Relaxed crystal structures

Zr2Mn3Fe (P63/mmc), relaxed in r2SCAN:
{"group": "P6_3/mmc", "cell": {"a": 5.149, "c": 8.41}, "sites": [["Zr", "4f", "1/3", "2/3", 0.0629], ["Fe", "2a", 0, 0, 0], ["Mn", "6h", 0.8325, 0.665, 0.25]]}

ZrFe2Ir5 (I4/mmm), relaxed in r2SCAN:
{"group": "I4/mmm", "cell": {"a": 3.965, "c": 14.657}, "sites": [["Zr", "2a", 0, 0, 0], ["Ir", "2b", 0, 0, 0.5], ["Ir", "8g", 0, 0.5, 0.1361], ["Fe", "4e", 0, 0, 0.2513]]}

ZrMnFeIr5 (P4/mmm), relaxed in r2SCAN:
{"group": "P4/mmm", "cell": {"a": 3.957, "c": 7.405}, "sites": [["Zr", "1a", 0, 0, 0], ["Ir", "1c", 0.5, 0.5, 0], ["Ir", "4i", 0, 0.5, 0.2702], ["Mn", "1b", 0, 0, 0.5], ["Fe", "1d", 0.5, 0.5, 0.5]]}

ZrMnFePt5 (P4/mmm), relaxed in r2SCAN:
{"group": "P4/mmm", "cell": {"a": 4.003, "c": 7.644}, "sites": [["Zr", "1a", 0, 0, 0], ["Pt", "1c", 0.5, 0.5, 0], ["Pt", "4i", 0, 0.5, 0.2664], ["Mn", "1b", 0, 0, 0.5], ["Fe", "1d", 0.5, 0.5, 0.5]]}

ZrFe2Ir4Pt (I4/mmm), relaxed in r2SCAN:
{"group": "I4/mmm", "cell": {"a": 3.992, "c": 14.591}, "sites": [["Zr", "2a", 0, 0, 0], ["Pt", "2b", 0, 0, 0.5], ["Ir", "8g", 0, 0.5, 0.1367], ["Fe", "4e", 0, 0, 0.2532]]}

ZrFeIr3Pt (I4/mmm), relaxed in r2SCAN:
{"group": "I4/mmm", "cell": {"a": 3.968, "c": 22.751}, "sites": [["Pt", "4c", 0, 0.5, 0], ["Zr", "4e", 0, 0, 0.0904], ["Ir", "4e", 0, 0, 0.4111], ["Ir", "8g", 0, 0.5, 0.1765], ["Fe", "4e", 0, 0, 0.2511]]}

ZrMnFeRh5 (P4/mmm), relaxed in r2SCAN:
{"group": "P4/mmm", "cell": {"a": 3.967, "c": 7.294}, "sites": [["Zr", "1a", 0, 0, 0], ["Rh", "1c", 0.5, 0.5, 0], ["Rh", "4i", 0, 0.5, 0.2699], ["Mn", "1b", 0, 0, 0.5], ["Fe", "1d", 0.5, 0.5, 0.5]]}

ZrMn2FePt4 (I4/mmm), relaxed in r2SCAN:
{"group": "I4/mmm", "cell": {"a": 4.019, "c": 15.167}, "sites": [["Zr", "2a", 0, 0, 0], ["Fe", "2b", 0, 0, 0.5], ["Pt", "8g", 0, 0.5, 0.128], ["Mn", "4e", 0, 0, 0.252]]}

ZrMn2FePt4 (P4/mmm), relaxed in r2SCAN:
{"group": "P4/mmm", "cell": {"a": 4.018, "c": 7.579}, "sites": [["Zr", "1a", 0, 0, 0], ["Fe", "1c", 0.5, 0.5, 0], ["Pt", "4i", 0, 0.5, 0.2554], ["Mn", "1b", 0, 0, 0.5], ["Mn", "1d", 0.5, 0.5, 0.5]]}

ZrMnFePt5 (I4mm), relaxed in r2SCAN:
{"group": "I4mm", "cell": {"a": 3.99, "c": 15.411}, "sites": [["Zr", "2a", 0, 0, 0], ["Pt", "2a", 0, 0, 0.5], ["Pt", "4b", 0, 0.5, 0.1336], ["Pt", "4b", 0, 0.5, 0.3665], ["Mn", "2a", 0, 0, 0.2524], ["Fe", "2a", 0, 0, 0.7464]]}

ZrMnFeIr5 (I4mm), relaxed in r2SCAN:
{"group": "I4mm", "cell": {"a": 3.956, "c": 14.815}, "sites": [["Zr", "2a", 0, 0, 0], ["Ir", "2a", 0, 0, 0.5005], ["Ir", "4b", 0, 0.5, 0.1343], ["Ir", "4b", 0, 0.5, 0.3654], ["Mn", "2a", 0, 0, 0.2509], ["Fe", "2a", 0, 0, 0.749]]}

ZrMnFePd5 (I4mm), relaxed in r2SCAN:
{"group": "I4mm", "cell": {"a": 3.998, "c": 15.193}, "sites": [["Zr", "2a", 0, 0, 0], ["Pd", "2a", 0, 0, 0.4998], ["Pd", "4b", 0, 0.5, 0.1329], ["Pd", "4b", 0, 0.5, 0.3668], ["Mn", "2a", 0, 0, 0.2516], ["Fe", "2a", 0, 0, 0.7465]]}

ZrMn3FePt5 (Pm), relaxed in r2SCAN:
{"group": "Pm", "cell": {"a": 6.443, "b": 3.729, "c": 6.367, "beta": 90.7}, "sites": [["Zr", "1a", 0, 0, 0], ["Fe", "1a", 0.1967, 0, 0.3915], ["Mn", "1a", 0.3993, 0, 0.7781], ["Mn", "1a", 0.5874, 0, 0.1945], ["Mn", "1a", 0.7885, 0, 0.5854], ["Pt", "1b", 0.4941, 0.5, 0.488], ["Pt", "1b", 0.3031, 0.5, 0.0891], ["Pt", "1b", 0.6898, 0.5, 0.8895], ["Pt", "1b", 0.8911, 0.5, 0.2995], ["Pt", "1b", 0.0937, 0.5, 0.6831]]}

ZrMn2FeIr4 (I4/mmm), relaxed in r2SCAN:
{"group": "I4/mmm", "cell": {"a": 4.423, "c": 12.155}, "sites": [["Zr", "2a", 0, 0, 0], ["Fe", "2b", 0, 0, 0.5], ["Ir", "8g", 0, 0.5, 0.1293], ["Mn", "4e", 0, 0, 0.2555]]}

ZrFeIr4 (I4/mmm), relaxed in r2SCAN:
{"group": "I4/mmm", "cell": {"a": 3.96, "c": 22.583}, "sites": [["Ir", "4c", 0, 0.5, 0], ["Zr", "4e", 0, 0, 0.0868], ["Ir", "4e", 0, 0, 0.4126], ["Ir", "8g", 0, 0.5, 0.1761], ["Fe", "4e", 0, 0, 0.2507]]}

ZrFeIr2Pt2 (I4/mmm), relaxed in r2SCAN:
{"group": "I4/mmm", "cell": {"a": 4.016, "c": 22.514}, "sites": [["Pt", "4c", 0, 0.5, 0], ["Zr", "4e", 0, 0, 0.0912], ["Pt", "4e", 0, 0, 0.4115], ["Ir", "8g", 0, 0.5, 0.1768], ["Fe", "4e", 0, 0, 0.2518]]}
